Relaxed surfaces of Al3AsSe3 (Cm)

Miller indices refer to the conventional cell with roughly a = 12.7 Å, b = 3.8 Å, c = 6.6 Å, beta = 99.5°. A slab's termination, or an adsorbate's site, needn't be the most stable one. Unless it was free, the lattice is the bulk crystal's, which may come from another functional.

A (001) slab (12 Al, 4 As and 12 Se atoms), relaxed in r2SCAN+rVV10 with the first 10 atoms held:
28
Lattice="6.6947 0 0 -2.1963 7.3477 0 0 0 27.1868" pbc="T T F"
As 5.441 3.627 11.528
As 4.343 7.301 11.528
Al 3.12 2.934 11.835
Al 2.022 6.608 11.835
Se 3.306 0.988 13.306
Se 2.208 4.662 13.306
Al 1.036 0.31 13.593
Al -0.062 3.984 13.593
Se -0.189 1.945 14.878
Se -1.287 5.618 14.878
Se 4.463 5.339 8.012
Se 5.499 1.866 8.101
Al 3.045 7.032 8.617
Se 2.224 2.496 9.758
Se 1.117 6.062 9.754
Al -1.279 5.613 10.12
Al -0.018 2.025 10.158
Se 3.206 2.955 16.909
Se 2.062 6.616 16.879
Al 0.914 2.094 17.101
Al -0.332 6.098 17.106
As -0.281 3.92 18.141
Al 2.009 4.604 18.178
As 1.012 0.32 18.643
Al 3.218 7.175 19.031
Al 4.364 3.104 19.146
Se 3.151 4.947 20.217
Se 4.327 1.261 20.522

A (010) slab (18 Al, 6 As and 18 Se atoms), relaxed in r2SCAN+rVV10 with the first 14 atoms held:
42
Lattice="6.7214 0 0 -2.0686 12.6606 0 0 0 23.5062" pbc="T T F"
As 4.447 0.891 10.794
Al 4.359 3.331 10.794
Se 2.14 3.927 10.794
Al 2.315 6.229 10.794
Se 0.085 7.231 10.794
Se 4.716 10.273 10.794
Al 4.617 12.658 10.794
Se 1.119 0.9 12.712
Se 5.75 3.943 12.712
Al 5.652 6.327 12.712
As 3.413 7.222 12.712
Al 3.325 9.661 12.712
Se 1.106 10.258 12.712
Al 1.281 12.559 12.712
Se 2.767 4.293 5.95
As 4.262 0.809 6.611
Se 0.024 6.969 6.755
Se 4.671 10.297 6.869
Al 4.256 3.099 7.242
Al 2.115 6.12 7.2
Al 4.238 12.488 7.332
Al 1.296 12.601 8.75
Al -0.997 6.391 8.773
Al 3.371 9.696 8.757
Se 1.134 10.287 8.808
Se 1.09 0.945 8.853
Se 5.749 3.956 8.891
As 3.45 7.22 8.85
Se 4.715 10.286 14.615
Al 0.037 0.06 14.733
As 4.484 0.89 14.656
Al 4.405 3.365 14.749
Se 2.168 3.957 14.698
Se 0.056 7.275 14.654
Al 2.33 6.271 14.756
Al 5.272 6.157 16.174
Al 3.222 9.429 16.264
Al 1.08 12.45 16.306
Se 5.705 3.966 16.637
Se 1.059 0.639 16.751
As 3.228 7.139 16.895
Se 1.732 10.624 17.557

A (20-1) slab (9 Al, 3 As and 9 Se atoms), relaxed in r2SCAN+rVV10 with the first 7 atoms held:
21
Lattice="3.8345 0 0 1.9172 8.5097 0 0 0 28.0028" pbc="T T F"
Al 3.834 6.347 11.96
As 1.917 4.874 12.113
Se 3.834 8.175 13.368
Al 1.917 4.044 14.376
Se 3.834 2.6 14.631
Al 3.834 7.136 15.417
Se 1.917 5.752 16.043
As 3.835 0.577 6.871
Al 1.918 1.944 7.341
Se 1.919 4.076 8.249
Al 0.001 0.001 9.21
Se 3.835 7.067 9.634
Al 1.918 3.131 10.363
Se 3.835 1.718 10.963
Al 3.834 1.805 16.93
As 1.917 0.338 17.202
Se 3.833 3.676 18.398
Al 3.834 7.807 19.425
Al 3.833 2.249 20.126
Se 1.917 6.631 20.066
Se 1.916 1.278 21.168

A (001) slab (18 Al, 6 As and 18 Se atoms), relaxed in r2SCAN+rVV10 with the first 18 atoms held:
42
Lattice="6.6947 0 0 -2.1963 7.3477 0 0 0 33.8202" pbc="T T F"
Se 3.306 0.988 13.306
Se 2.208 4.662 13.306
Al 1.036 0.31 13.593
Al -0.062 3.984 13.593
Se -0.189 1.945 14.878
Se -1.287 5.618 14.878
Se 3.252 2.973 16.374
Se 2.154 6.647 16.374
Al 1.103 2.331 16.918
Al 0.005 6.005 16.918
As 0.883 0.264 18.162
As -0.215 3.938 18.162
Al 4.159 3.244 18.468
Al 3.061 6.918 18.468
Se 4.344 1.298 19.939
Se 3.246 4.972 19.939
Al 2.074 0.62 20.227
Al 0.976 4.294 20.227
Se 4.504 5.384 7.996
Se 5.49 1.886 8.064
Al 3.059 7.053 8.615
Se 2.233 2.522 9.687
Se 1.167 6.098 9.805
Al -0.014 2.092 10.101
Al -1.229 5.663 10.096
As 6.559 0.019 11.463
As 5.462 3.675 11.505
Al 3.133 2.942 11.76
Al 2.093 6.622 11.906
Se 0.897 2.247 21.526
Se -0.239 5.953 21.508
Se 4.281 3.279 23.547
Se 3.126 6.938 23.511
Al 1.993 2.414 23.743
Al 0.734 6.416 23.737
As 0.792 4.24 24.775
Al 3.08 4.927 24.814
As 2.079 0.635 25.278
Al 6.48 0.15 25.667
Al 5.435 3.429 25.781
Se 4.221 5.272 26.853
Se 5.395 1.585 27.158

A (010) slab (27 Al, 9 As and 27 Se atoms), relaxed in r2SCAN+rVV10 with the first 21 atoms held:
63
Lattice="6.7214 0 0 -2.0686 12.6606 0 0 0 29.2579" pbc="T T F"
Se 1.119 0.9 12.712
Se 5.75 3.943 12.712
Al 5.652 6.327 12.712
As 3.413 7.222 12.712
Al 3.325 9.661 12.712
Se 1.106 10.258 12.712
Al 1.281 12.559 12.712
As 4.447 0.891 14.629
Al 4.359 3.331 14.629
Se 2.14 3.927 14.629
Al 2.315 6.229 14.629
Se 0.085 7.231 14.629
Se 4.716 10.273 14.629
Al 4.617 12.658 14.629
Se 1.119 0.9 16.546
Se 5.75 3.943 16.546
Al 5.652 6.327 16.546
As 3.413 7.222 16.546
Al 3.325 9.661 16.546
Se 1.106 10.258 16.546
Al 1.281 12.559 16.546
Se 2.869 4.369 5.873
As 4.226 0.855 6.577
Se 0.044 6.955 6.739
Se 4.666 10.35 6.82
Al 2.137 6.114 7.188
Al 4.237 3.135 7.257
Al 4.195 12.526 7.304
Al -0.988 6.384 8.749
Al 3.365 9.733 8.701
Se 1.113 10.269 8.731
Al 1.242 12.58 8.667
Se 1.058 0.945 8.844
As 3.48 7.272 8.797
Se 5.782 3.953 8.883
Se 2.207 3.984 10.475
As 4.392 0.843 10.717
Al 2.347 6.308 10.732
Al 4.401 3.274 10.788
Se 0.086 7.223 10.774
Se 4.683 10.27 10.768
Al 4.6 12.655 10.792
As 4.392 0.843 18.541
Al 4.401 3.274 18.47
Al 2.347 6.308 18.526
Se 0.086 7.223 18.484
Se 4.683 10.27 18.49
Al 4.6 12.655 18.466
Se 2.207 3.984 18.783
Se 1.058 0.945 20.413
Se 5.782 3.953 20.374
Al -0.988 6.384 20.509
As 3.48 7.272 20.461
Se 1.113 10.269 20.527
Al 3.365 9.733 20.557
Al 1.242 12.58 20.591
Al 4.237 3.135 22.001
Al 4.195 12.526 21.954
Al 2.137 6.114 22.07
Se 4.666 10.35 22.438
Se 0.044 6.955 22.519
As 4.226 0.855 22.681
Se 2.869 4.369 23.385
